Relaxed crystal structures

CaMn3Al4O12 (Im-3), relaxed in r2SCAN+U:
{"group": "Im-3", "cell": {"a": 7.168}, "sites": [["Ca", "2a", 0, 0, 0], ["Mn", "6b", 0, 0.5, 0.5], ["Al", "8c", 0.25, 0.25, 0.25], ["O", "24g", 0, 0.1839, 0.3068]]}

Mn3ScAl4O12 (Im-3), relaxed in r2SCAN+U:
{"group": "Im-3", "cell": {"a": 7.128}, "sites": [["Sc", "2a", 0, 0, 0], ["Mn", "6b", 0, 0.5, 0.5], ["Al", "8c", 0.25, 0.25, 0.25], ["O", "24g", 0, 0.1797, 0.2998]]}

CaMg3Mn4O12 (Im-3), relaxed in r2SCAN+U:
{"group": "Im-3", "cell": {"a": 7.244}, "sites": [["Ca", "2a", 0, 0, 0], ["Mg", "6b", 0, 0.5, 0.5], ["Mn", "8c", 0.25, 0.25, 0.25], ["O", "24g", 0, 0.1924, 0.2999]]}

CaMn3Si4O12 (Im-3), relaxed in r2SCAN+U:
{"group": "Im-3", "cell": {"a": 7.055}, "sites": [["Ca", "2a", 0, 0, 0], ["Mn", "6b", 0, 0.5, 0.5], ["Si", "8c", 0.25, 0.25, 0.25], ["O", "24g", 0, 0.2116, 0.2839]]}
